Relaxed point defects in NbAg3S4 (P-43m)

Each is one defect in a periodic cell, named by the atoms that it adds and removes. Nearby atoms may have rearranged, and its site needn't be the most stable one. Unless it was free, the lattice is the bulk crystal's, which may come from another functional.

S in place of one Nb atom (Ag18Nb5S25, charge -4, atomic moments summing to 0.7 μB), loosely relaxed in r2SCAN+rVV10:
48
Lattice="-5.9876 -5.9876 5.9876 -5.9876 5.9876 5.9876 -5.9876 0 -11.9753" pbc="T T T"
Ag -5.701 0.15 -9.825
S -7.182 -1.632 -9.329
S -7.205 1.374 -7.396
S -10.645 -1.283 -7.268
Ag -8.995 0.209 -6.052
Nb -5.97 0.08 -5.954
Ag -2.973 -0.005 -5.85
S -7.398 -1.269 -4.65
S -10.7 1.605 -4.741
S -10.17 -4.163 -4.555
S -4.628 1.434 -4.553
Ag -12.006 0.174 -3.064
Ag -6.016 0.004 -2.97
S -10.625 -1.281 -1.416
S -4.629 -1.32 -1.356
S -13.397 1.339 -1.31
S -7.36 1.396 -1.333
S -10.613 4.757 -1.312
Ag -2.053 -0.184 -0.484
Ag -15.877 -0.088 -0.083
Ag -12.02 3.055 -0.06
Ag -5.958 -3.005 -0.001
Ag -11.996 -2.921 0.005
Ag -8.991 0.006 0.026
Nb -5.977 -0.003 -0.016
Nb -11.998 0.056 -0.039
Ag -5.901 2.987 0.065
S -13.439 -1.243 1.221
S -4.487 1.242 1.217
S -7.329 -1.345 1.374
S -10.635 1.402 1.358
S -7.24 4.66 1.413
Ag -12.045 -0.047 2.937
Ag -5.865 0.051 2.959
S -7.603 -4.313 4.062
S -7.358 1.431 4.5
S -10.603 -1.346 4.584
S -13.359 1.341 4.619
Ag -6.066 3.555 5.503
Ag -5.975 -3.958 5.806
Nb -5.99 0.154 5.926
Nb -11.972 -0.013 5.966
Ag -8.965 0.068 5.974
S -8.134 3.852 6.916
S -7.237 -1.281 7.224
S -10.691 1.276 7.374
Ag -11.816 -0.014 9.63
S -10.144 -1.733 10.132

Ag in place of one S atom (Ag19Nb6S23, charge +1), loosely relaxed in r2SCAN+rVV10:
48
Lattice="-5.9876 -5.9876 5.9876 -5.9876 5.9876 5.9876 -5.9876 0 -11.9753" pbc="T T T"
Ag -6.097 -0.12 -8.899
S -10.6 -1.351 -7.318
S -7.334 1.363 -7.315
Nb -11.961 0.022 -5.967
Ag -11.964 2.985 -5.983
Ag -8.968 -0.003 -5.942
Nb -5.973 0.017 -5.935
S -7.333 -1.35 -4.578
S -13.32 -1.348 -4.612
S -10.602 1.38 -4.607
S -4.617 1.381 -4.588
Ag -10.397 -4.419 -4.38
Ag -11.944 -0.003 -2.977
Ag -5.972 0.016 -2.958
S -10.579 -1.353 -1.348
S -4.621 -1.344 -1.334
S -13.305 1.372 -1.341
S -7.338 1.372 -1.338
S -10.604 4.651 -1.327
Ag -14.901 -0.09 -0.095
Ag -8.975 -5.94 0.021
Ag -11.946 -2.979 0.016
Ag -5.99 -2.982 0.009
Nb -11.932 0.017 0.018
Ag -8.957 0.008 0.016
Nb -5.985 0.014 0.028
Ag -3.022 0.035 0.023
Ag -11.96 3.008 0.044
Ag -5.975 3.01 0.005
S -1.349 -1.336 1.342
S -7.34 -1.351 1.386
S -13.315 -1.334 1.37
S -10.578 1.372 1.375
S -4.627 1.381 1.391
S -7.347 4.648 1.351
Ag -11.951 0.03 3
Ag -5.982 0.002 3.015
S -7.339 -4.641 4.633
S -10.607 -1.342 4.628
S -13.336 1.382 4.62
S -7.332 1.372 4.642
Ag -6.071 -2.947 5.911
Nb -6.05 5.94 5.925
Nb -11.972 0.016 5.978
Ag -8.971 0.009 5.984
S -10.604 1.37 7.341
Ag -11.965 0.012 8.948
S -10.627 -1.33 10.625

Ag in place of one S atom (Ag19Nb6S23, charge -1), loosely relaxed in r2SCAN+rVV10:
48
Lattice="-5.9876 -5.9876 5.9876 -5.9876 5.9876 5.9876 -5.9876 0 -11.9753" pbc="T T T"
S -7.348 -1.129 -10.587
Ag -5.236 -0.35 -9.181
S -7.133 1.136 -7.554
Ag -8.959 0.158 -6.09
Nb -5.964 -0.172 -6.034
Ag -11.963 3.212 -5.983
S -7.472 -1.382 -4.671
S -4.623 1.212 -4.675
S -10.603 1.505 -4.651
Ag -10.389 -4.03 -4.376
Ag -6.071 -0.059 -3.037
Ag -12.013 0.144 -2.984
S -10.625 -1.384 -1.464
S -4.688 -1.4 -1.398
S -7.364 1.357 -1.401
S -16.563 -1.085 -1.319
S -13.515 1.118 -1.177
S -10.573 4.322 -1.227
Ag -11.877 -3.159 -0.185
Ag -3.009 0.013 -0.16
Ag -9.008 -0.02 -0.077
Ag -6.088 -3.01 -0.042
Nb -12.009 -0.165 0.019
Nb -6.01 -0.014 -0.036
Ag -5.961 2.979 -0.043
Ag -8.964 5.822 -0.003
Ag -12.179 2.827 0.078
Ag -15.213 -0.387 0.845
S -7.379 -1.336 1.347
S -4.631 1.33 1.295
S -13.189 -1.651 1.406
S -10.662 1.235 1.356
S -7.288 4.581 1.384
Ag -11.967 -0.141 3.011
Ag -6.054 0.101 2.97
S -7.498 -4.488 4.505
S -4.673 -1.22 4.612
S -13.372 1.26 4.602
S -7.352 1.554 4.603
S -10.539 -1.342 4.679
Ag -6.06 -2.871 5.897
Nb -6.019 -5.764 5.983
Nb -11.964 -0.017 6.002
Ag -8.971 0.176 5.983
Nb -5.998 0.179 5.955
S -7.33 -1.212 7.299
S -10.674 1.413 7.34
Ag -12.081 0.097 8.995

Ag in place of one S atom (Ag19Nb6S23, charge -2, atomic moments summing to 0.7 μB), loosely relaxed in r2SCAN+rVV10:
48
Lattice="-5.9876 -5.9876 5.9876 -5.9876 5.9876 5.9876 -5.9876 0 -11.9753" pbc="T T T"
Ag -6.047 0.168 -8.98
S -10.621 -1.338 -7.304
S -7.381 1.389 -7.281
Nb -6.023 0 -5.95
Ag -3.027 0.005 -6.004
Nb -11.897 -5.958 -5.917
Ag -11.937 -2.979 -5.898
Ag -8.996 0.007 -5.914
S -7.363 -1.408 -4.586
S -13.338 -1.328 -4.605
S -4.638 1.344 -4.574
S -10.642 1.412 -4.637
S -13.343 4.596 -4.585
Ag -10.221 -4.29 -4.255
Ag -5.981 -0.059 -2.959
Ag -11.919 0.007 -2.993
S -10.572 -1.406 -1.372
S -13.27 1.399 -1.375
S -10.669 4.699 -1.408
S -4.583 -1.367 -1.34
S -7.317 1.334 -1.344
Ag -14.969 0.146 -0.079
Ag -5.972 -3.001 -0.018
Ag -8.934 -0.054 -0.007
Nb -11.937 0.001 -0.025
Nb -5.946 -0.015 0.02
Ag -2.938 -0.005 0.014
Ag -11.892 3.003 0.012
Ag -5.976 2.977 0.03
Ag -11.984 -2.98 0.07
S -13.383 -1.288 1.319
S -7.384 4.615 1.342
S -7.306 -1.374 1.381
S -10.548 1.331 1.364
S -4.593 1.344 1.375
Ag -11.993 -0.006 2.98
Ag -5.973 0.008 3.011
S -7.318 -4.603 4.641
S -10.634 -1.368 4.626
S -13.361 1.373 4.609
S -7.39 1.351 4.6
S -4.598 4.589 4.6
Ag -6.05 3.022 5.926
Nb -12.007 -0.004 5.983
Ag -9.002 0.004 5.998
Nb -6.009 0.032 5.997
S -10.651 1.341 7.356
Ag -12.002 -0.058 9.001

Ag in place of one Nb atom (Ag19Nb5S24, charge -4), loosely relaxed in r2SCAN+rVV10:
48
Lattice="-5.9876 -5.9876 5.9876 -5.9876 5.9876 5.9876 -5.9876 0 -11.9753" pbc="T T T"
Ag -5.99 0.014 -9.235
S -7.317 1.334 -7.4
Ag -11.975 -5.958 -5.975
Nb -5.992 -0.002 -6.042
Ag -8.996 0.052 -6.028
S -7.352 -1.36 -4.673
S -10.641 1.406 -4.656
S -4.633 1.339 -4.647
S -10.343 -4.341 -4.351
Ag -5.966 -0.068 -3.002
Ag -12.006 0.041 -3.007
S -16.311 -1.61 -1.639
S -10.652 -1.353 -1.355
S -7.335 1.349 -1.367
S -10.639 4.652 -1.424
S -4.565 -1.335 -1.337
S -13.381 1.324 -1.326
Ag -11.964 2.987 -0.072
Ag -12.041 -2.999 0.01
Ag -5.923 -2.999 -0.01
Ag -15.237 0.016 0.005
Nb -12.027 -0.004 0.007
Ag -8.985 -0.016 -0.002
Nb -5.945 -0.004 -0.008
Ag -2.724 0.025 -0.02
Ag -8.98 5.899 0.005
Ag -6.002 2.988 0.074
S -13.401 -1.34 1.337
S -4.582 1.321 1.32
S -7.317 -1.353 1.354
S -10.634 1.347 1.367
S -7.32 4.653 1.431
S -1.638 -1.603 1.62
Ag -12.004 -0.069 3.002
Ag -5.958 0.039 3.003
S -7.622 -4.336 4.334
S -13.332 1.34 4.649
S -10.614 -1.359 4.672
S -4.657 -1.367 4.654
S -7.32 1.406 4.65
Ag -5.991 -3.207 5.981
Nb -11.974 -0.001 6.044
Nb -5.989 0.013 5.986
Ag -8.968 0.054 6.023
Ag -5.98 3.266 5.977
S -7.321 -1.366 7.318
S -10.646 1.332 7.399
Ag -11.967 0.013 9.259

Ag in place of one Nb atom (Ag19Nb5S24, charge -3, atomic moments summing to 0.7 μB), relaxed in r2SCAN+rVV10:
48
Lattice="-5.9876 -5.9876 5.9876 -5.9876 5.9876 5.9876 -5.9876 0 -11.9753" pbc="T T T"
Ag -5.988 0.004 -9.154
S -7.337 1.345 -7.393
Ag -8.995 0.047 -6.019
Nb -5.994 0 -6.04
S -7.355 -1.357 -4.672
S -4.636 1.347 -4.657
S -10.637 1.397 -4.649
S -10.425 -4.423 -4.388
Ag -12.006 0.032 -3.006
Ag -5.971 -0.048 -3.009
S -16.351 -1.586 -1.596
S -10.661 -1.353 -1.355
S -4.584 -1.345 -1.353
S -7.33 1.35 -1.363
S -10.626 4.642 -1.411
S -13.382 1.342 -1.346
Ag -11.969 2.99 -0.058
Ag -12.042 -2.996 0.008
Ag -5.93 -2.997 0.003
Ag -15.16 0.028 -0.013
Nb -12.033 -0.001 0.005
Ag -8.99 -0.015 -0.001
Nb -5.949 -0.002 -0.004
Ag -2.818 0.012 -0.021
Ag -8.979 5.916 0.007
Ag -6 2.993 0.065
S -13.401 -1.341 1.346
S -4.591 1.337 1.339
S -7.318 -1.354 1.357
S -10.647 1.345 1.367
S -7.327 4.649 1.429
S -1.547 -1.501 1.536
Ag -12.005 -0.062 3.011
Ag -5.963 0.033 3.002
S -7.585 -4.416 4.415
S -4.644 -1.366 4.643
S -7.326 1.396 4.645
S -10.613 -1.355 4.68
S -13.327 1.345 4.664
Ag -5.974 -5.965 5.976
Ag -5.973 -3.158 5.962
Ag -8.966 0.043 6.022
Nb -5.988 0.009 5.986
Ag -5.971 3.199 5.965
Nb -11.968 0.003 6.053
S -7.321 -1.373 7.321
S -10.62 1.349 7.404
Ag -11.948 0.019 9.177

Nb in place of one S atom (Ag18Nb7S23, charge +1, atomic moments summing to 1.6 μB), relaxed in r2SCAN+rVV10:
48
Lattice="-5.9876 -5.9876 5.9876 -5.9876 5.9876 5.9876 -5.9876 0 -11.9753" pbc="T T T"
S -7.44 1.681 -7.543
S -10.503 -1.659 -7.311
Ag -8.907 -0.018 -6.289
Nb -5.914 0.377 -6.156
Nb -11.864 -0.241 -6.012
Ag -11.423 -3.361 -5.522
S -7.149 -1.122 -4.863
S -10.526 1.255 -4.796
S -13.094 -1.621 -4.542
Nb -11.778 -5.059 -3.135
Ag -5.932 0.204 -3.073
Ag -11.941 0.092 -3.05
Ag -12.323 3.945 -2.782
S -10.44 5.363 -1.889
S -4.611 -1.239 -1.451
S -13.161 1.734 -1.515
S -7.365 1.411 -1.359
S -10.619 -1.157 -1.317
S -16.48 -1.318 -1.138
Ag -12.225 -2.651 -0.061
Nb -11.934 0.335 -0.068
Ag -11.65 3.293 -0.067
Ag -5.75 -2.967 0.009
Nb -5.995 0.031 -0.038
Ag -3.044 0.123 -0.013
Ag -6.029 3.038 0.032
Ag -8.953 0.082 0.104
Ag -8.901 -5.688 0.2
Ag -15.488 0.634 0.837
S -13.474 -0.869 1.227
S -10.676 -4.265 1.261
S -7.313 -1.409 1.278
S -4.679 1.365 1.398
S -10.534 1.581 1.358
S -7.326 4.742 1.399
Ag -5.834 -0.287 2.971
Ag -11.922 0.117 2.964
S -10.636 -1.365 4.601
S -7.304 0.996 4.591
S -13.214 1.458 4.672
S -7.185 -4.629 4.813
Ag -5.992 2.805 5.74
Nb -11.902 0.035 6.002
Ag -8.882 -0.3 6.104
Nb -6.114 5.757 6.071
S -7.618 4.277 7.135
S -10.445 1.298 7.357
Ag -11.792 0.005 9.061

Nb in place of one S atom (Ag18Nb7S23, charge +3), loosely relaxed in r2SCAN+rVV10:
48
Lattice="-5.9876 -5.9876 5.9876 -5.9876 5.9876 5.9876 -5.9876 0 -11.9753" pbc="T T T"
S -7.176 -1.219 -10.508
S -6.76 1.613 -7.651
S -10.519 -1.416 -7.381
Nb -5.989 0.039 -6.042
Ag -11.486 -3.303 -5.892
Ag -8.992 -0.091 -5.89
Ag -11.977 2.909 -5.871
S -7.296 -1.469 -4.817
S -10.649 1.193 -4.553
Ag -11.217 -5.107 -3.737
Ag -6.062 -0.196 -3.058
Ag -12.005 -0.386 -3.016
S -10.402 5.298 -1.676
S -13.302 1.239 -1.511
S -7.387 1.284 -1.489
S -4.623 -1.389 -1.39
S -16.472 -1.391 -1.315
S -7.704 -4.478 -1.195
S -10.641 -1.633 -1.218
Nb -10.191 -4.093 -1.144
Ag -11.963 2.983 -0.27
Ag -5.958 2.99 -0.27
Nb -5.987 0.012 -0.065
Ag -6.02 -2.974 0.004
Ag -9.011 -0.06 -0.023
Nb -12.08 -0.038 -0.021
Ag -2.982 -0.036 0.036
Ag -15.303 0.682 0.119
Ag -12.797 -3.059 0.457
Ag -9.12 5.383 0.46
S -10.565 -4.469 1.232
S -10.687 1.362 1.221
S -4.63 1.415 1.229
S -7.321 -1.302 1.36
S -13.662 -1.019 1.389
S -7.152 4.486 1.423
Ag -5.863 0.041 2.962
Ag -12.276 0.394 2.973
S -10.843 -1.169 4.397
S -7.29 -4.702 4.516
S -7.293 1.285 4.645
Nb -6.049 5.85 5.792
Ag -8.978 -0.182 5.853
Nb -5.962 -0.13 5.947
Nb -12.085 0.009 5.961
S -7.282 -1.631 7.174
S -10.6 1.326 7.163
Ag -11.703 -0.015 8.905

Nb in place of one S atom (Ag18Nb7S23, charge -1, atomic moments summing to 1.7 μB), loosely relaxed in r2SCAN+rVV10:
48
Lattice="-5.9876 -5.9876 5.9876 -5.9876 5.9876 5.9876 -5.9876 0 -11.9753" pbc="T T T"
S -7.315 -1.29 -10.558
Ag -5.849 0.083 -8.966
S -10.638 -1.274 -7.32
S -7.321 1.29 -7.314
Nb -11.854 -5.795 -5.863
Nb -6.02 -0.087 -5.942
Ag -8.998 0.027 -5.911
S -7.411 -1.461 -4.591
S -4.657 1.264 -4.577
S -10.631 1.446 -4.621
Nb -10.252 -4.049 -4.25
Ag -6.024 -0.112 -2.961
Ag -11.914 0.006 -2.995
S -10.577 -1.461 -1.409
S -7.325 1.336 -1.356
S -4.592 -1.37 -1.327
S -16.543 -1.283 -1.328
S -13.301 1.291 -1.317
S -10.638 4.583 -1.326
Ag -11.952 -3.063 0.028
Ag -5.996 -2.998 -0.014
Nb -11.93 -0.089 -0.018
Ag -8.941 -0.086 -0.045
Nb -5.946 -0.001 0.018
Ag -2.931 0.004 0.002
Ag -11.948 2.922 0.044
Ag -5.984 2.995 0.016
Ag -8.998 5.948 0.008
Ag -14.96 0.102 0.146
S -13.309 -1.398 1.349
S -10.563 1.262 1.348
S -7.306 -1.352 1.388
S -4.598 1.372 1.354
S -7.348 4.626 1.377
Ag -11.985 -0.032 2.998
Ag -5.988 0.083 3.004
S -7.366 -4.586 4.611
S -13.371 1.347 4.616
S -7.365 1.457 4.615
S -10.614 -1.337 4.658
Ag -6.043 -2.904 5.961
Nb -11.997 0.004 6.009
Ag -8.998 0.097 5.977
Nb -6.014 0.11 5.984
Ag -6.001 3.118 5.969
S -7.359 -1.265 7.337
S -10.663 1.366 7.366
Ag -11.998 -0.023 9.039

Nb in place of one S atom (Ag18Nb7S23, charge -3, atomic moments summing to 1.6 μB), loosely relaxed in r2SCAN+rVV10:
48
Lattice="-5.9876 -5.9876 5.9876 -5.9876 5.9876 5.9876 -5.9876 0 -11.9753" pbc="T T T"
S -7.332 -1.28 -10.548
Ag -5.806 0.007 -8.914
S -7.33 1.244 -7.311
Ag -11.995 -2.861 -5.946
Nb -6.041 -0.134 -5.91
Ag -9.023 0.033 -5.883
Nb -11.794 -5.724 -5.799
S -4.648 1.248 -4.571
S -10.653 1.492 -4.643
S -7.455 -1.483 -4.538
Nb -10.288 -4.154 -4.281
Ag -11.905 0.029 -3.018
Ag -6.031 -0.112 -2.947
S -10.535 -1.479 -1.464
S -16.529 -1.261 -1.351
S -7.321 1.375 -1.354
S -4.573 -1.379 -1.33
S -13.298 1.263 -1.31
S -10.644 4.499 -1.271
Ag -11.89 -3.105 -0.054
Ag -6.013 -3.004 -0.066
Ag -8.922 -0.094 -0.069
Nb -11.898 -0.132 -0.043
Nb -5.937 0.008 0.01
Ag -2.907 0.035 -0.019
Ag -5.983 3.016 0.041
Ag -8.998 5.923 0.007
Ag -12 2.883 0.119
Ag -14.907 0.029 0.195
S -13.253 -1.482 1.332
S -4.587 1.398 1.344
S -7.298 -1.372 1.373
S -10.545 1.23 1.357
S -7.338 4.634 1.403
Ag -11.999 -0.056 2.992
Ag -6.001 0.11 2.983
S -7.363 -4.512 4.622
S -4.676 -1.235 4.644
S -13.391 1.335 4.591
S -7.396 1.512 4.573
S -10.625 -1.336 4.667
Ag -6.016 3.176 5.939
Nb -12.015 0.011 6.008
Ag -9.024 0.152 5.954
Nb -6.043 0.162 5.956
S -7.393 -1.207 7.316
S -10.698 1.395 7.355
Ag -12.017 0.025 9.066

Nb in place of one S atom (Ag18Nb7S23, charge +2, atomic moments summing to 0.8 μB), loosely relaxed in r2SCAN+rVV10:
48
Lattice="-5.9876 -5.9876 5.9876 -5.9876 5.9876 5.9876 -5.9876 0 -11.9753" pbc="T T T"
S -7.482 -1.031 -10.313
Nb -5.98 0.523 -9.261
S -7.407 1.571 -7.62
S -10.543 -1.64 -7.236
Ag -8.923 -0.011 -6.234
Nb -5.922 0.293 -6.162
Nb -11.883 -0.195 -5.965
Ag -11.435 -3.348 -5.363
S -7.175 -1.112 -4.81
S -10.534 1.289 -4.726
S -13.139 -1.588 -4.534
Ag -5.889 0.231 -3.053
Ag -11.986 0.067 -3.012
Ag -12.215 3.507 -2.659
S -10.468 5.269 -1.899
S -4.528 -1.175 -1.417
S -7.381 1.376 -1.352
S -13.289 1.609 -1.427
S -10.652 -1.228 -1.319
S -16.449 -1.237 -1.184
Ag -3.075 0.522 -0.249
Ag -12.257 -2.732 -0.083
Ag -5.701 -2.936 -0.022
Nb -5.974 0.049 -0.013
Nb -11.96 0.231 -0.038
Ag -6.094 3.054 0.022
Ag -8.881 -5.607 0.097
Ag -8.951 -0.015 0.078
Ag -11.769 3.179 0.127
Ag -15.506 0.621 0.888
S -10.682 -4.303 1.203
S -13.511 -0.98 1.241
S -7.263 -1.42 1.298
S -7.353 4.808 1.349
S -4.703 1.43 1.416
S -10.539 1.458 1.379
Ag -5.839 -0.245 3.007
Ag -11.964 0.028 2.952
S -10.647 -1.397 4.58
S -7.293 1.076 4.627
S -13.171 1.503 4.605
S -7.111 -4.444 4.661
Ag -5.701 2.775 5.519
Nb -11.89 0.056 5.949
Nb -6.112 5.909 5.915
Ag -8.885 -0.325 6.043
S -10.407 1.307 7.285
Ag -11.778 0.039 8.957

Nb in place of one S atom (Ag18Nb7S23, charge -2, atomic moments summing to 2.4 μB), loosely relaxed in r2SCAN+rVV10:
48
Lattice="-5.9876 -5.9876 5.9876 -5.9876 5.9876 5.9876 -5.9876 0 -11.9753" pbc="T T T"
S -7.327 -1.291 -10.555
Ag -5.851 0.083 -8.954
S -7.332 1.287 -7.299
Nb -6.037 -0.101 -5.938
Ag -9.007 0.036 -5.899
Nb -11.826 -5.777 -5.836
S -7.427 -1.479 -4.582
S -4.662 1.252 -4.569
S -10.641 1.464 -4.629
Nb -10.188 -4.057 -4.202
Ag -6.039 -0.127 -2.959
Ag -11.9 0.013 -3.001
S -10.564 -1.478 -1.418
S -7.325 1.336 -1.356
S -4.594 -1.373 -1.327
S -16.547 -1.29 -1.346
S -13.282 1.288 -1.326
S -10.649 4.578 -1.334
Ag -8.935 -0.099 -0.05
Ag -11.951 -3.069 0.031
Ag -6.004 -2.999 -0.018
Nb -11.921 -0.1 -0.032
Nb -5.944 -0.001 0.016
Ag -2.923 0.002 -0.014
Ag -5.98 2.997 0.014
Ag -9.009 5.941 0.001
Ag -14.946 0.085 0.128
Ag -11.943 2.916 0.05
S -13.314 -1.399 1.341
S -10.551 1.253 1.349
S -4.591 1.374 1.344
S -7.299 -1.349 1.394
S -7.355 4.624 1.37
Ag -11.99 -0.035 2.99
Ag -5.977 0.098 3.003
S -7.363 -4.567 4.614
S -13.379 1.345 4.609
S -7.385 1.47 4.597
S -10.614 -1.332 4.657
S -4.66 -1.261 4.659
Ag -6.008 -2.906 6.004
Nb -12.006 0.005 6.004
Ag -9.003 0.109 5.985
Nb -6.026 0.128 5.974
Ag -6.019 3.134 5.954
S -7.359 -1.251 7.331
S -10.679 1.366 7.367
Ag -12.019 -0.026 9.045

Nb in place of one S atom (Ag18Nb7S23, charge +4, atomic moments summing to 0.8 μB), loosely relaxed in r2SCAN+rVV10:
48
Lattice="-5.9876 -5.9876 5.9876 -5.9876 5.9876 5.9876 -5.9876 0 -11.9753" pbc="T T T"
S -7.022 -1.147 -10.562
S -6.968 1.628 -7.306
Ag -9.006 -0.218 -5.982
Nb -6.017 -0.04 -5.959
Ag -11.792 2.984 -5.944
S -7.33 -1.643 -4.9
S -4.478 1.384 -4.771
S -10.563 1.201 -4.631
Ag -12.109 -4.725 -3.626
Ag -11.848 -0.398 -3.101
Ag -6.211 -0.614 -2.998
S -13.176 1.145 -1.616
S -7.27 1.231 -1.613
S -10.551 5.078 -1.575
S -4.561 -1.509 -1.372
Nb -10.267 -4.099 -1.255
S -10.559 -1.708 -1.282
S -16.29 -1.411 -1.281
S -7.823 -4.455 -1.222
Ag -11.83 2.965 -0.476
Ag -5.829 2.988 -0.46
Nb -17.714 -0.056 -0.128
Nb -12.02 -0.077 -0.112
Ag -2.797 -0.073 -0.136
Ag -8.929 0.027 -0.06
Nb -5.875 0.009 -0.13
Ag -6.087 -2.969 0.069
Ag -9.143 5.181 0.49
Ag -12.495 -3.105 1.072
S -4.461 1.447 1.059
S -13.731 -1.017 1.193
S -10.689 1.334 1.165
S -7.09 4.358 1.322
S -7.251 -1.184 1.357
Ag -15.525 0.679 1.891
Ag -5.776 0.294 2.875
Ag -12.533 0.435 2.868
S -10.914 -1.045 4.245
S -7.029 -4.747 4.478
S -4.648 -1.369 4.501
S -7.239 1.473 4.571
Ag -9.047 0.078 5.64
Ag -5.966 -3.032 5.94
Nb -12.153 0 5.9
Nb -5.984 -0.013 5.876
S -7.421 -1.394 7.142
S -10.697 1.281 7.156
Ag -11.605 -0.317 8.886

One interstitial Ag atom (Ag37Nb12S48, charge +1), relaxed in r2SCAN+rVV10:
97
Lattice="5.9876 11.9753 5.9876 5.9876 5.9876 -11.9753 -5.9876 11.9753 -5.9876" pbc="T T T"
S 1.363 19.326 -16.572
Ag -0.026 17.933 -14.948
S 1.362 16.603 -13.323
S 4.629 19.32 -13.331
S 4.627 25.31 -13.321
Ag 5.934 8.979 -11.977
Ag 2.987 11.972 -11.994
Nb 5.981 11.978 -11.974
Ag -0.01 14.968 -11.979
Nb 0.003 17.963 -11.965
Ag 2.996 17.967 -11.965
Ag 5.987 20.953 -11.968
Ag 2.993 23.945 -11.966
Nb 5.985 23.944 -11.965
Ag 5.988 26.936 -11.961
S 4.622 10.628 -10.62
S 1.362 13.335 -10.629
S 7.331 13.335 -10.621
S -1.36 16.602 -10.61
S 4.63 16.597 -10.618
S 1.359 19.321 -10.606
S 7.344 19.316 -10.615
S 4.626 22.586 -10.612
S 7.345 25.303 -10.608
Ag 0.03 11.947 -9.002
Ag 5.99 11.968 -8.978
Ag -0.002 17.959 -8.979
Ag 5.988 17.954 -8.98
Ag 5.979 23.947 -8.982
S -1.362 13.337 -7.38
S 4.634 13.334 -7.35
S 7.34 22.589 -7.355
S 4.632 7.347 -7.335
S 1.352 10.618 -7.349
S 7.349 10.613 -7.344
S 1.364 16.615 -7.34
S 7.349 16.6 -7.344
S 4.629 19.316 -7.346
S 10.611 19.303 -7.344
S 1.355 22.585 -7.344
S 4.626 25.308 -7.35
Ag 2.994 5.981 -5.989
Ag -0.003 8.973 -6.005
Ag 5.993 8.981 -5.977
Ag -2.995 11.923 -5.99
Nb 0.005 11.965 -5.986
Ag 2.999 11.97 -6.001
Nb 5.989 11.973 -5.986
Ag -2.994 14.965 -5.997
Ag 0.05 14.967 -5.983
Ag 5.991 14.966 -5.987
Nb 0.006 17.966 -5.985
Ag 3 17.966 -5.977
Nb 5.987 17.958 -5.989
Ag 8.975 17.956 -5.977
Nb 11.969 17.953 -5.99
Ag 0.003 20.959 -5.975
Ag 5.988 20.954 -5.993
Ag 2.991 23.949 -5.994
Nb 5.983 23.949 -5.996
S 1.359 7.349 -4.64
S -1.348 10.607 -4.632
S 4.626 10.617 -4.631
S 1.362 13.314 -4.631
S 7.344 13.33 -4.628
S -1.365 16.595 -4.591
S 4.631 16.598 -4.629
S 10.622 16.607 -4.627
S 1.353 19.314 -4.626
S 7.342 19.321 -4.629
S 4.628 22.588 -4.636
Ag -0.029 6.013 -3.016
Ag -0.004 11.97 -2.989
Ag 5.988 11.971 -2.993
Ag 0.026 17.989 -2.971
Ag 5.99 17.955 -2.999
S 1.362 4.62 -1.396
S -1.353 7.339 -1.36
S 4.643 7.348 -1.351
S 1.362 10.616 -1.362
S 4.631 13.329 -1.357
S 7.349 16.601 -1.364
S 4.629 19.314 -1.369
S 1.344 22.583 -1.358
S 1.36 16.602 -1.35
Ag 2.993 6.03 0.001
Ag -0.003 8.984 -0.012
Nb 0.001 11.972 0.002
Ag 2.993 11.976 0.001
Nb 5.986 11.972 -0.001
Ag 5.992 14.966 -0.007
Ag 2.993 17.972 0
Nb 5.989 17.957 -0.01
S 4.627 16.601 1.349
S 4.624 10.615 1.362
S 7.346 13.331 1.357
Ag 5.987 11.972 2.989
